Relaxed surfaces of TlCd2BO5 (C2/m)

Miller indices refer to the conventional cell with roughly a = 22.8 Å, b = 6.8 Å, c = 6.0 Å, beta = 94.2°. A slab's termination, or an adsorbate's site, needn't be the most stable one. Unless it was free, the lattice is the bulk crystal's, which may come from another functional.

A (221) slab (16 B, 32 Cd, 80 O and 16 Tl atoms), relaxed in r2SCAN with the first 70 atoms held:
144
Lattice="11.9076 0 0 -1.0726 13.7016 0 0 0 25.7373" pbc="T T F"
O 10.191 5.315 10.82
O 5.524 6.074 10.808
O 9.629 12.145 10.816
O 4.989 12.923 10.811
O 3.373 1.416 10.939
O 5.442 2.588 10.896
O 0.424 3.091 10.862
O 2.854 8.25 10.923
O 4.91 9.476 10.916
O -0.113 9.942 10.861
B 4.122 2.546 11.326
B 3.582 9.356 11.304
Cd 3.514 5.939 11.42
Cd 2.979 12.787 11.425
Tl 1.192 1.002 11.451
Cd 7.146 1.002 11.451
Cd 10.24 2.918 11.478
Tl 6.867 4.421 11.452
Cd 0.656 7.852 11.451
Cd 6.61 7.852 11.451
Cd 9.706 9.766 11.482
Tl 6.353 11.284 11.451
B 9.637 6.349 11.599
B 9.097 13.159 11.577
O 10.919 0.587 11.964
O 1.424 5.763 12.042
O 8.31 6.228 11.987
O 10.365 7.454 11.98
O 0.888 12.614 12.041
O 7.777 13.117 12.007
O 8.23 2.781 12.092
O 3.59 3.56 12.087
O 7.695 9.631 12.094
O 3.028 10.39 12.083
Cd 1.411 3.619 12.869
Tl 0.874 10.47 12.869
O 6.499 4.457 13.646
O 5.962 11.309 13.643
O 1.397 1.475 13.696
O 11.139 3.678 13.651
O 5.879 7.823 13.73
O 0.861 8.326 13.696
O 10.628 10.55 13.654
O 6.419 1.01 13.751
O 3.81 6.651 13.773
O 3.292 13.485 13.758
B 5.092 0.889 14.138
B 4.559 7.781 14.16
Cd 11.216 1.299 14.317
Tl 7.862 2.817 14.285
Cd 4.489 4.32 14.26
Tl 1.629 6.237 14.286
Cd 7.583 6.237 14.286
Cd 10.678 8.153 14.312
Tl 7.304 9.656 14.286
Cd 3.951 11.174 14.255
Cd 1.093 13.087 14.286
Cd 7.047 13.087 14.286
B 10.607 4.692 14.411
B 10.074 11.584 14.434
O 9.287 4.65 14.841
O 11.356 5.822 14.799
O 8.747 11.463 14.821
O 10.802 12.689 14.814
O 9.205 1.164 14.929
O 4.538 1.923 14.917
O 2.398 4.147 14.876
O 8.668 8.016 14.926
O 4.027 8.795 14.921
O 1.862 10.998 14.876
Tl -1.038 13.339 6.95
O 5.177 0.782 7.896
O 4.606 7.59 7.868
O 10.845 11.188 8.056
O 8.672 13.651 8.089
O 11.362 4.399 8.2
O 9.19 7.072 8.202
O 3.959 11.041 8.15
O 4.464 4.15 8.253
O 1.888 9.911 8.332
O 2.383 3.014 8.36
Cd 0.153 2.433 8.647
Cd 6.092 2.595 8.637
B 3.127 4.138 8.6
Tl 5.777 6.017 8.58
Cd 2.628 7.782 8.646
Tl -0.433 9.235 8.608
Cd 5.465 9.437 8.64
B 2.628 11.046 8.553
Tl 5.248 12.873 8.583
Cd 3.178 0.876 8.659
Cd 9.35 4.95 8.665
B 9.179 0.989 8.779
B 8.523 8.039 8.846
Cd 8.765 11.507 8.796
O 7.242 4.467 9.024
O 7.823 0.982 9.128
O 0.516 7.44 9.139
O 6.638 11.283 9.081
O 1.047 0.504 9.176
O 9.894 2.1 9.173
O 2.611 5.286 9.23
O 7.17 7.947 9.167
O 9.197 9.208 9.228
O 2.123 12.174 9.191
Tl 0.455 5.234 9.915
Cd -0.027 12.02 9.946
Tl 2.284 2.127 15.725
Cd 1.8 8.818 15.835
O 0.23 1.885 16.538
O 1.753 6.681 16.453
O -0.402 8.782 16.526
O 4.214 12.157 16.524
O 4.94 4.895 16.551
O 7.013 6.098 16.575
O 6.434 13.035 16.561
O 7.612 2.822 16.665
O 6.912 9.586 16.67
Cd 5.513 2.722 16.876
B 5.668 6.032 16.936
O 1.225 13.463 16.854
B 5.106 13.091 16.965
Cd 8.804 4.641 17.113
Cd 2.737 4.879 17.145
Cd -0.303 6.345 17.089
Tl 8.392 8.028 17.147
Cd 4.815 9.075 17.068
Tl 2.035 11.475 17.127
Cd 8.074 11.456 17.1
Cd -0.97 13.134 17.097
Tl 8.948 1.193 17.165
B 11.64 3.062 17.181
B 10.963 9.879 17.166
O 0.506 4.163 17.371
O -0.224 11.032 17.414
O 10.312 3.021 17.549
O 3.395 2.698 17.57
O 5.055 6.999 17.632
O 9.633 9.883 17.557
O 2.838 9.668 17.656
O 5.83 0.452 17.81
O 9.617 6.481 17.874
O 8.978 13.284 17.902
Cd 3.774 0.65 18.122

A (100) slab (4 B, 8 Cd, 20 O and 4 Tl atoms), relaxed in r2SCAN:
36
Lattice="5.969 0 0 0 6.8094 0 0 0 25.777" pbc="T T F"
Cd 2.314 2.921 7.928
Tl 4.867 6.346 7.984
O 3.785 1.481 8.124
O 3.421 4.923 8.081
O 0.763 0.281 8.577
O 0.524 3.764 8.636
B 0.705 0.04 9.944
B 0.542 3.478 9.961
Cd 3.765 1.563 10.256
Cd 3.356 4.895 10.251
O 1.756 3.265 10.627
O 5.446 6.677 10.558
O 1.915 6.77 10.625
O 5.289 3.384 10.66
O 3.569 5.022 12.449
O 3.635 1.585 12.454
Cd 2.112 3.259 12.889
Tl 5.097 3.336 12.889
Tl 2.112 6.735 12.889
Cd 5.097 6.666 12.889
O 0.59 1.585 13.323
O 0.656 5.022 13.328
O 4.905 3.384 15.117
O 2.468 3.265 15.15
O 4.747 6.677 15.219
O 2.309 6.77 15.152
Cd 0.46 1.563 15.521
Cd 0.868 4.895 15.526
B 3.519 0.04 15.833
B 3.682 3.478 15.816
O 3.701 3.764 17.141
O 3.462 0.281 17.2
O 0.439 1.481 17.653
O 0.803 4.923 17.696
Cd 1.91 2.921 17.849
Tl 5.326 6.346 17.793

A (221) slab (16 B, 32 Cd, 80 O and 16 Tl atoms), relaxed in r2SCAN with the first 60 atoms held:
144
Lattice="11.9076 0 0 -1.0726 13.7016 0 0 0 24.9631" pbc="T T F"
O 10.191 5.315 10.82
O 5.524 6.074 10.808
O 9.629 12.145 10.816
O 4.989 12.923 10.811
O 3.373 1.416 10.939
O 5.442 2.588 10.896
O 0.424 3.091 10.862
O 2.854 8.25 10.923
O 4.91 9.476 10.916
O -0.113 9.942 10.861
B 4.122 2.546 11.326
B 3.582 9.356 11.304
Cd 3.514 5.939 11.42
Cd 2.979 12.787 11.425
Tl 1.192 1.002 11.451
Cd 7.146 1.002 11.451
Cd 10.24 2.918 11.478
Tl 6.867 4.421 11.452
Cd 0.656 7.852 11.451
Cd 6.61 7.852 11.451
Cd 9.706 9.766 11.482
Tl 6.353 11.284 11.451
B 9.637 6.349 11.599
B 9.097 13.159 11.577
O 10.919 0.587 11.964
O 1.424 5.763 12.042
O 8.31 6.228 11.987
O 10.365 7.454 11.98
O 0.888 12.614 12.041
O 7.777 13.117 12.007
O 8.23 2.781 12.092
O 3.59 3.56 12.087
O 7.695 9.631 12.094
O 3.028 10.39 12.083
Cd 1.411 3.619 12.869
Tl 0.874 10.47 12.869
O 6.499 4.457 13.646
O 5.962 11.309 13.643
O 1.397 1.475 13.696
O 11.139 3.678 13.651
O 5.879 7.823 13.73
O 0.861 8.326 13.696
O 10.628 10.55 13.654
O 6.419 1.01 13.751
O 3.81 6.651 13.773
O 3.292 13.485 13.758
B 5.092 0.889 14.138
B 4.559 7.781 14.16
Cd 11.216 1.299 14.317
Tl 7.862 2.817 14.285
Cd 4.489 4.32 14.26
Tl 1.629 6.237 14.286
Cd 7.583 6.237 14.286
Cd 10.678 8.153 14.312
Tl 7.304 9.656 14.286
Cd 3.951 11.174 14.255
Cd 1.093 13.087 14.286
Cd 7.047 13.087 14.286
B 10.607 4.692 14.411
B 10.074 11.584 14.434
Tl 10.83 13.513 6.97
Cd 10.931 6.639 7.648
O 4.662 7.63 7.82
O 5.14 0.776 7.853
O 8.901 6.922 7.912
O 10.806 11.396 8.05
O 9.754 0.044 8.119
O 4.456 4.23 8.219
O 11.336 4.601 8.179
O 3.987 11.076 8.158
O 1.951 9.903 8.263
O 2.368 3.075 8.353
B 2.662 11.074 8.543
Cd 0.194 2.492 8.602
Cd 5.984 2.593 8.633
B 3.124 4.188 8.564
Tl 5.808 6.057 8.581
Cd 2.706 7.777 8.649
Tl -0.239 9.539 8.612
Cd 5.493 9.472 8.639
Tl 5.266 12.915 8.595
Cd 3.163 0.895 8.658
B 8.53 7.988 8.72
B 9.154 1.092 8.757
Cd 8.756 11.577 8.791
Cd 9.251 4.426 8.864
O 0.508 7.491 8.928
O 7.807 1.07 9.123
O 9.89 2.248 9.077
O 7.163 4.426 9.067
O 9.39 9.018 9.078
O 6.669 11.299 9.094
O 1.054 0.54 9.194
O 2.592 5.352 9.196
O 7.225 7.99 9.18
O 2.096 12.15 9.192
Cd -0.057 12.121 10.01
Tl 0.53 5.162 10.05
O 11.3 5.845 14.745
O 2.395 4.192 14.813
O 9.27 4.62 14.836
O 1.84 11.012 14.806
O 8.746 11.456 14.835
O 10.766 12.721 14.762
O 9.18 1.211 14.878
O 4.53 1.928 14.879
O 8.64 8.054 14.869
O 4.011 8.798 14.897
Tl 2.361 2.06 15.813
Cd 1.776 8.928 15.886
O 4.506 11.759 16.442
O 0.214 1.957 16.489
O 4.91 5.057 16.516
O 1.73 6.733 16.457
O -0.423 8.777 16.52
O 6.997 6.162 16.561
O 6.506 13.031 16.565
O 1.224 13.531 16.581
O 7.494 2.769 16.731
O 6.95 9.624 16.681
B 5.141 12.928 16.834
B 5.638 6.169 16.891
Cd 5.373 2.347 17.047
Cd 4.789 9.315 17.03
Tl 8.949 1.223 17.142
B 11.61 3.109 17.119
Cd 8.69 4.628 17.103
Cd 2.718 4.914 17.083
Cd -0.338 6.393 17.068
Tl 8.371 8.057 17.133
B 10.968 9.904 17.15
Cd 8.139 11.482 17.104
Tl 2.218 11.794 17.113
Cd -0.891 13.174 17.061
O 0.439 4.239 17.325
O -0.213 11.046 17.313
O 5.514 0.198 17.442
O 3.36 2.908 17.505
O 10.279 3.077 17.492
O 5.077 7.197 17.546
O 2.774 9.904 17.641
O 9.65 9.889 17.586
O 9.57 6.481 17.805
O 9.042 13.341 17.828

A (111) slab (12 B, 24 Cd, 60 O and 12 Tl atoms), relaxed in r2SCAN with the first 39 atoms held:
108
Lattice="9.0552 0 0 1.9854 11.7409 0 0 0 27.1863" pbc="T T F"
B 7.31 5.903 11.25
O 8.445 0.513 11.287
Cd 6.018 0.255 11.55
O 3.573 0.591 11.673
O 4.055 7.88 11.915
Tl 6.015 8.931 12.002
O 7.986 9.96 12.087
O 6.495 5.479 12.317
Cd 4.039 5.844 12.454
B 2.774 0.187 12.716
O 1.595 5.569 12.733
O 4.045 3.722 12.984
Tl 1.779 3.326 13.087
Tl 6.307 3.326 13.087
O 9.886 7.797 13.064
Cd 2.772 9.197 13.087
O 4.713 10.597 13.11
O 8.568 2.93 13.191
O 1.963 1.084 13.442
B 9.839 6.466 13.459
Cd 8.574 0.809 13.721
O 6.118 1.174 13.858
O 6.612 8.434 14.088
Tl 8.583 9.462 14.173
O 10.544 10.513 14.259
O 9.041 6.061 14.502
Cd 6.595 6.397 14.625
B 5.304 0.75 14.925
O 4.168 6.139 14.888
O 6.605 4.277 15.159
Cd 4.339 3.881 15.262
Cd 8.867 3.881 15.262
O 3.362 8.36 15.27
Cd 5.332 9.751 15.262
O 7.301 11.142 15.254
O 2.073 3.485 15.366
O 4.51 1.622 15.637
B 3.375 7.012 15.599
Cd 2.083 1.364 15.899
O 8.053 6.853 7.451
O 2.497 8.877 7.537
O 8.913 11.591 7.575
Tl 9.869 7.71 7.652
Cd 10.868 10.882 7.858
O 1.114 4.899 8.061
Cd 7.843 4.803 8.197
Tl 2.375 3.407 8.368
O 5.595 4.437 8.361
O 7.957 2.638 8.47
B 8.239 10.882 8.536
O 3.691 1.877 8.607
Tl 5.967 2.078 8.609
Cd 6.725 7.968 8.805
O 8.48 9.542 8.79
O 4.921 6.669 8.887
B 4.778 5.308 9.049
O 7.371 11.634 9.325
O 0.921 0.056 9.492
Cd 5.112 11.585 9.584
Tl 3.497 8.272 9.704
O 1.539 7.394 9.777
O 5.333 9.412 9.779
O 3.769 4.827 9.888
O 8.09 5.026 10.543
Cd 1.304 5.388 10.456
B 2.158 11.357 10.605
Cd 8.505 2.654 10.67
O 1.639 3.206 10.81
Cd 3.903 2.761 10.944
O 7.336 7.261 10.939
Cd 9.294 8.688 10.927
O 2.177 10.017 10.929
O 6.109 2.376 11.018
O 8.76 1.659 15.982
O 9.225 9.006 16.372
Tl 2.111 10.009 16.363
O 4.011 11.043 16.424
O 2.539 6.578 16.632
Cd 9.2 6.888 16.677
B 7.877 1.29 16.962
O 6.84 6.722 16.977
O 6.068 8.961 17.35
O 9.174 4.82 17.388
Cd 7.87 10.406 17.426
O 9.843 11.692 17.421
O 6.973 2.134 17.546
Tl 6.839 4.402 17.48
O 4.59 3.969 17.598
Tl 2.33 4.36 17.585
B 6.014 7.607 17.684
Cd 4.736 1.789 17.931
O 2.349 2.171 18.152
Tl 4.717 10.639 18.54
O 2.843 9.576 18.631
O 5.156 7.194 18.656
Cd 2.933 7.444 18.713
O 6.568 11.551 18.726
B 1.484 1.889 19.236
O 9.39 7.295 19.362
O 2.686 5.439 19.5
Cd 10.609 11.262 19.454
O 1.404 0.53 19.591
O 6.924 4.698 19.624
Cd 4.849 5.18 19.61
B 9.203 8.513 19.618
Cd 9.11 4.784 19.701
O 9.034 9.751 19.821
O 0.77 2.803 19.891

A (110) slab (8 B, 16 Cd, 40 O and 8 Tl atoms), relaxed in r2SCAN with the first 27 atoms held:
72
Lattice="5.969 0 0 -0.8722 11.8756 0 0 0 27.3266" pbc="T T F"
O 0.286 2.181 11.437
O 2.725 2.186 11.435
O 0.604 6.883 11.808
Tl 0 0 12.09
Cd 2.984 0 12.09
Cd 2.548 5.938 12.09
O 4.493 4.992 12.371
O 2.372 9.69 12.744
O 4.811 9.695 12.742
B 3.575 9.049 12.935
Cd 4.468 2.974 12.973
O 3.594 7.719 13.333
O 4.48 0.88 13.603
Tl -0.43 6.415 13.724
O 1.489 0.096 13.838
O 1.546 5.132 14.108
B 1.475 3.803 14.505
Cd 0.629 9.876 14.462
O 2.705 3.142 14.703
O 0.264 3.18 14.692
O 0.604 7.858 15.067
Cd 0 0.976 15.351
Tl 2.984 0.976 15.351
Cd 2.548 6.914 15.351
O 4.493 5.969 15.636
O 4.833 10.647 16.011
O 2.392 10.686 15.999
Tl 5.642 4.306 6.97
O 0.763 9.983 7.564
O 1.507 3.101 7.795
B 1.5 1.761 8.116
Cd 0.739 7.979 8.197
O 0.314 1.089 8.26
O 2.754 1.188 8.304
O 0.718 5.933 8.454
Cd 5.116 10.852 8.827
Cd 2.504 4.767 8.93
Tl 2.094 10.95 8.891
O 4.518 4.065 9.055
Cd 4.566 1.985 9.532
O 4.843 8.678 9.455
O 2.443 8.737 9.601
B 3.644 8.044 9.707
O 3.591 6.707 10.054
O 3.603 11.74 10.28
Tl 5.541 5.457 10.411
O 0.585 10.988 10.654
O 1.493 4.163 10.906
B 1.522 2.814 11.268
Cd 0.654 8.917 11.308
Cd 4.442 3.949 16.133
B 3.615 10.028 16.147
O 3.572 8.672 16.438
O 4.418 1.881 16.786
Tl -0.454 7.456 17.04
O 1.408 1.111 17.201
O 1.583 6.168 17.427
O 0.258 4.241 17.828
B 1.514 4.828 17.754
O 2.645 4.085 17.999
Cd 0.372 10.841 18.033
O 0.728 8.79 18.241
Tl -0.002 2.046 18.511
Cd 2.609 8.019 18.516
Cd 2.997 1.934 18.638
O 4.357 6.898 18.838
Cd 4.439 4.906 19.246
O 3.628 9.789 19.229
B 3.419 11.127 19.203
O 2.191 11.717 19.188
O 4.629 11.814 19.162
O 4.604 2.896 19.849
